Relaxed structures: P-3m1 PtSe2(0001) on P21/c La2SiO5(10-1)

12 cells of PtSe2(0001) on 2 of La2SiO5(10-1), with [11-20] along [010]; the film is strained by +0.5% and −0.1% in the plane and −0.4% along its normal. The learned potential PET-MAD placed the film on the substrate, for up to three pairs of terminations. DFT then relaxed up to 6 Å on each side of the interface, with the rest of the substrate held and the rest of the film rigid, and the same atoms of each slab alone.

The interface (48 La, 120 O, 36 Pt, 72 Se and 24 Si atoms), relaxed in r2SCAN+rVV10:
300
Lattice="7.5015 0 0 0 19.363 0 0 0 48" pbc="T T F"
O 0.63 5.784 7.269
O 0.63 15.466 7.269
O 3.933 2.327 7.544
O 3.933 12.009 7.544
O 2.765 9.475 7.696
O 2.765 19.157 7.696
O 5.666 4.455 7.821
O 5.666 14.136 7.821
O 6.577 9.468 7.923
O 6.577 19.149 7.923
La 2.704 4.431 8.11
La 2.704 14.112 8.11
La 0.912 8.067 8.19
La 0.912 17.749 8.19
Si 6.987 5.23 8.31
Si 6.987 14.911 8.31
Si 3.107 1.221 8.403
Si 3.107 10.903 8.403
La 6.189 2.09 8.586
La 4.736 8.185 8.604
La 6.189 11.771 8.586
La 4.736 17.867 8.604
O 2.886 6.65 8.89
O 2.886 16.331 8.89
O 1.835 1.996 9.005
O 1.835 11.678 9.005
O 0.354 4.16 9.216
O 6.573 6.587 9.161
O 0.354 13.842 9.216
O 6.573 16.269 9.161
O 4.261 0.769 9.522
O 4.261 10.451 9.522
O 3.221 4.271 10.391
O 3.221 13.953 10.391
O 7.186 0.875 10.691
O 0.989 8.155 10.69
O 7.186 10.556 10.691
O 0.989 17.836 10.69
O 5.615 2.994 10.857
O 4.704 7.979 10.947
O 5.615 12.675 10.857
O 4.704 17.66 10.947
La 1.105 2.954 11.202
La 1.105 12.635 11.202
La 2.807 6.578 11.334
La 2.807 16.26 11.334
Si 4.332 3.73 11.483
Si 4.332 13.412 11.483
Si 0.565 9.488 11.555
Si 0.565 19.169 11.555
La 6.574 6.623 11.693
La 6.574 16.304 11.693
La 4.902 0.577 11.825
La 4.902 10.259 11.825
O 0.968 5.253 12.1
O 0.968 14.934 12.1
O 1.84 0.545 12.185
O 1.84 10.227 12.185
O 4.744 5.077 12.315
O 4.744 14.759 12.315
O 3.47 2.673 12.385
O 3.47 12.355 12.385
O 6.971 8.917 12.644
O 6.971 18.598 12.644
O 0.531 2.815 13.581
O 0.531 12.496 13.581
O 4.032 9.059 13.84
O 4.032 18.74 13.84
O 2.757 6.654 13.91
O 2.757 16.336 13.91
O 5.646 1.493 14.045
O 5.646 11.175 14.045
O 6.553 6.493 14.127
O 6.553 16.174 14.127
La 2.596 1.499 14.415
La 2.596 11.18 14.415
La 0.935 5.102 14.528
La 0.935 14.784 14.528
Si 6.917 2.261 14.661
Si 3.166 8.004 14.748
Si 6.917 11.942 14.661
Si 3.166 17.686 14.748
La 4.686 5.163 14.881
La 4.686 14.844 14.881
La 6.347 8.767 14.994
La 6.347 18.448 14.994
O 2.802 3.772 15.282
O 2.802 13.454 15.282
O 1.895 8.772 15.364
O 1.895 18.454 15.364
O 6.508 3.611 15.5
O 6.508 13.292 15.5
O 0.281 1.207 15.569
O 0.281 10.888 15.569
O 4.281 7.45 15.828
O 4.281 17.132 15.828
O 3.22 1.348 16.765
O 3.22 11.03 16.765
O 7.221 7.592 17.025
O 7.221 17.274 17.025
O 0.994 5.188 17.094
O 0.994 14.87 17.094
O 5.607 0.027 17.23
O 5.607 9.708 17.23
O 4.699 5.026 17.312
O 4.699 14.708 17.312
La 1.155 0.032 17.599
La 1.155 9.714 17.599
La 2.816 3.636 17.713
La 2.816 13.317 17.713
Si 4.335 0.795 17.846
Si 4.335 10.476 17.846
Si 0.585 6.538 17.932
Si 0.585 16.219 17.932
La 6.566 3.697 18.066
La 6.566 13.378 18.066
La 4.905 7.3 18.179
La 4.905 16.982 18.179
O 0.948 2.306 18.466
O 1.856 7.306 18.548
O 0.948 11.987 18.466
O 1.856 16.987 18.548
O 4.744 2.144 18.684
O 4.744 11.826 18.684
O 3.47 9.422 18.753
O 3.47 19.103 18.753
O 6.971 5.984 19.013
O 6.971 15.665 19.013
O 0.531 9.563 19.95
O 0.531 19.245 19.95
O 4.034 6.115 20.179
O 4.015 15.789 20.223
O 2.771 3.708 20.284
O 2.78 13.377 20.31
O 5.655 8.243 20.431
O 5.65 17.914 20.416
O 6.559 3.538 20.489
O 6.553 13.221 20.506
La 2.602 8.224 20.769
La 2.59 17.898 20.77
La 0.936 2.156 20.889
La 0.935 11.842 20.91
Si 6.937 8.991 21.047
Si 6.929 18.666 21.034
Si 3.183 5.069 21.096
Si 3.162 14.738 21.138
La 4.698 2.221 21.242
La 4.699 11.907 21.276
La 6.4 5.848 21.372
La 6.384 15.519 21.395
O 2.825 0.811 21.65
O 1.92 5.834 21.725
O 2.815 10.499 21.677
O 1.874 15.471 21.761
O 6.505 0.64 21.894
O 0.328 7.917 21.9
O 6.52 10.32 21.925
O 0.311 17.591 21.895
O 4.312 4.531 22.171
O 4.282 14.211 22.233
O 3.272 8.038 23.087
O 3.251 17.702 23.077
O 7.254 4.685 23.34
O 0.949 2.209 23.391
O 7.134 14.302 23.407
O 0.955 11.896 23.454
O 5.703 6.79 23.613
O 5.692 16.464 23.63
O 4.646 2.144 23.7
O 4.627 11.819 23.728
La 2.793 0.632 24.005
La 1.318 6.719 23.991
La 2.787 10.301 24.03
La 1.294 16.416 24.023
Si 0.591 3.585 24.23
Si 4.415 7.56 24.197
Si 4.404 17.255 24.19
Si 0.52 13.245 24.302
La 6.603 0.767 24.4
La 6.594 10.395 24.448
La 4.821 4.375 24.457
La 4.815 14.056 24.521
O 0.933 18.722 24.649
O 1.958 4.291 24.712
O 0.939 8.994 24.683
O 1.817 14.044 24.82
O 4.748 8.973 24.944
O 4.754 18.698 24.874
O 3.581 6.452 25.053
O 3.568 16.174 25.081
O 6.942 3.084 25.29
O 6.893 12.658 25.356
Se 6.694 7.833 27.531
Se 1.114 11.141 27.509
Se 4.795 11.157 27.521
Se 1.037 4.642 27.636
Se 2.929 7.888 27.573
Se 2.967 14.381 27.631
Se 6.698 14.44 27.636
Se 2.944 1.396 27.664
Se 6.667 1.382 27.724
Se 4.82 4.627 27.68
Se 1.067 17.53 27.715
Se 4.834 17.553 27.748
Pt 2.944 10.049 28.843
Pt 6.704 10.043 28.779
Pt 2.925 3.583 28.945
Pt 1.062 6.819 28.9
Pt 4.811 6.823 28.882
Pt 1.084 13.27 28.864
Pt 4.829 13.282 28.901
Pt 1.062 0.339 28.995
Pt 4.812 0.34 29.03
Pt 6.687 3.58 28.969
Pt 2.954 16.476 29.015
Pt 6.698 16.491 29.052
Se 1.057 9.011 30.117
Se 4.844 8.991 30.109
Se 6.721 12.156 30.126
Se 1.067 2.52 30.245
Se 2.93 5.762 30.197
Se 6.688 5.759 30.202
Se 2.945 12.2 30.151
Se 4.791 2.525 30.279
Se 1.081 15.357 30.268
Se 4.823 15.375 30.28
Se 2.926 18.631 30.303
Se 6.697 18.667 30.321
Se 2.94 1.419 32.955
Se 6.69 1.419 32.955
Se 1.064 4.646 32.955
Se 4.815 4.646 32.955
Se 2.94 7.873 32.955
Se 6.69 7.873 32.955
Se 1.064 11.1 32.955
Se 4.815 11.1 32.955
Se 2.94 14.328 32.955
Se 6.69 14.328 32.955
Se 1.064 17.555 32.955
Se 4.815 17.555 32.955
Pt 1.064 0.347 34.253
Pt 4.815 0.347 34.253
Pt 2.94 3.574 34.253
Pt 6.69 3.574 34.253
Pt 1.064 6.801 34.253
Pt 4.815 6.801 34.253
Pt 2.94 10.028 34.253
Pt 6.69 10.028 34.253
Pt 1.064 13.255 34.253
Pt 4.815 13.255 34.253
Pt 2.94 16.483 34.253
Pt 6.69 16.483 34.253
Se 1.064 2.502 35.55
Se 4.815 2.502 35.55
Se 2.94 5.729 35.55
Se 6.69 5.729 35.55
Se 1.064 8.956 35.55
Se 4.815 8.956 35.55
Se 2.94 12.183 35.55
Se 6.69 12.183 35.55
Se 1.064 15.41 35.55
Se 4.815 15.41 35.55
Se 2.94 18.638 35.55
Se 6.69 18.638 35.55
Se 2.942 1.441 38.249
Se 6.692 1.441 38.249
Se 1.066 4.668 38.249
Se 4.817 4.668 38.249
Se 2.942 7.895 38.249
Se 6.692 7.895 38.249
Se 1.066 11.122 38.249
Se 4.817 11.122 38.249
Se 2.942 14.35 38.249
Se 6.692 14.35 38.249
Se 1.066 17.577 38.249
Se 4.817 17.577 38.249
Pt 1.067 0.37 39.53
Pt 4.818 0.37 39.53
Pt 2.943 3.597 39.53
Pt 6.694 3.597 39.53
Pt 1.067 6.824 39.53
Pt 4.818 6.824 39.53
Pt 2.943 10.051 39.53
Pt 6.694 10.051 39.53
Pt 1.067 13.279 39.53
Pt 4.818 13.279 39.53
Pt 2.943 16.506 39.53
Pt 6.694 16.506 39.53
Se 1.067 2.525 40.833
Se 4.818 2.525 40.833
Se 2.942 5.753 40.833
Se 6.693 5.753 40.833
Se 1.067 8.98 40.833
Se 4.818 8.98 40.833
Se 2.942 12.207 40.833
Se 6.693 12.207 40.833
Se 1.067 15.434 40.833
Se 4.818 15.434 40.833
Se 2.942 18.661 40.833
Se 6.693 18.661 40.833

The strained slab of P-3m1 PtSe2(0001) alone (36 Pt and 72 Se atoms), relaxed in r2SCAN+rVV10:
108
Lattice="7.5015 0 0 0 19.363 0 0 0 26.88" pbc="T T F"
Se 2.936 1.439 6.861
Se 6.687 1.439 6.861
Se 1.062 4.666 6.861
Se 4.812 4.666 6.862
Se 2.937 7.893 6.86
Se 6.687 7.893 6.861
Se 1.062 11.12 6.863
Se 4.813 11.12 6.861
Se 2.936 14.348 6.861
Se 6.687 14.348 6.86
Se 1.061 17.575 6.861
Se 4.812 17.575 6.861
Pt 1.061 0.367 8.164
Pt 4.812 0.367 8.164
Pt 2.937 3.594 8.165
Pt 6.688 3.594 8.165
Pt 1.062 6.821 8.164
Pt 4.812 6.822 8.164
Pt 2.937 10.048 8.164
Pt 6.688 10.048 8.164
Pt 1.061 13.276 8.165
Pt 4.812 13.275 8.164
Pt 2.937 16.503 8.164
Pt 6.688 16.503 8.164
Se 1.061 2.523 9.447
Se 4.811 2.523 9.445
Se 2.936 5.751 9.446
Se 6.687 5.751 9.446
Se 1.06 8.977 9.445
Se 4.811 8.978 9.446
Se 2.935 12.204 9.446
Se 6.686 12.204 9.446
Se 1.06 15.433 9.446
Se 4.811 15.432 9.445
Se 2.936 18.659 9.446
Se 6.686 18.659 9.445
Se 2.934 1.462 12.142
Se 6.684 1.462 12.142
Se 1.058 4.689 12.142
Se 4.809 4.689 12.142
Se 2.934 7.916 12.142
Se 6.684 7.916 12.142
Se 1.058 11.143 12.142
Se 4.809 11.143 12.142
Se 2.934 14.371 12.142
Se 6.684 14.371 12.142
Se 1.058 17.598 12.142
Se 4.809 17.598 12.142
Pt 1.058 0.39 13.439
Pt 4.809 0.39 13.439
Pt 2.934 3.617 13.439
Pt 6.684 3.617 13.439
Pt 1.058 6.844 13.439
Pt 4.809 6.844 13.439
Pt 2.934 10.071 13.439
Pt 6.684 10.071 13.439
Pt 1.058 13.299 13.439
Pt 4.809 13.299 13.439
Pt 2.934 16.526 13.439
Pt 6.684 16.526 13.439
Se 1.058 2.545 14.737
Se 4.809 2.545 14.737
Se 2.934 5.772 14.737
Se 6.684 5.772 14.737
Se 1.058 8.999 14.737
Se 4.809 8.999 14.737
Se 2.934 12.226 14.737
Se 6.684 12.226 14.737
Se 1.058 15.454 14.737
Se 4.809 15.454 14.737
Se 2.934 18.681 14.737
Se 6.684 18.681 14.737
Se 2.936 1.484 17.435
Se 6.686 1.484 17.435
Se 1.06 4.711 17.435
Se 4.811 4.711 17.435
Se 2.936 7.938 17.435
Se 6.686 7.938 17.435
Se 1.06 11.165 17.435
Se 4.811 11.165 17.435
Se 2.936 14.393 17.435
Se 6.686 14.393 17.435
Se 1.06 17.62 17.435
Se 4.811 17.62 17.435
Pt 1.062 0.413 18.716
Pt 4.812 0.413 18.716
Pt 2.937 3.64 18.716
Pt 6.688 3.64 18.716
Pt 1.062 6.867 18.716
Pt 4.812 6.867 18.716
Pt 2.937 10.095 18.716
Pt 6.688 10.095 18.716
Pt 1.062 13.322 18.716
Pt 4.812 13.322 18.716
Pt 2.937 16.549 18.716
Pt 6.688 16.549 18.716
Se 1.061 2.569 20.02
Se 4.812 2.569 20.02
Se 2.937 5.796 20.02
Se 6.687 5.796 20.02
Se 1.061 9.023 20.02
Se 4.812 9.023 20.02
Se 2.937 12.25 20.02
Se 6.687 12.25 20.02
Se 1.061 15.477 20.02
Se 4.812 15.477 20.02
Se 2.937 18.704 20.02
Se 6.687 18.704 20.02
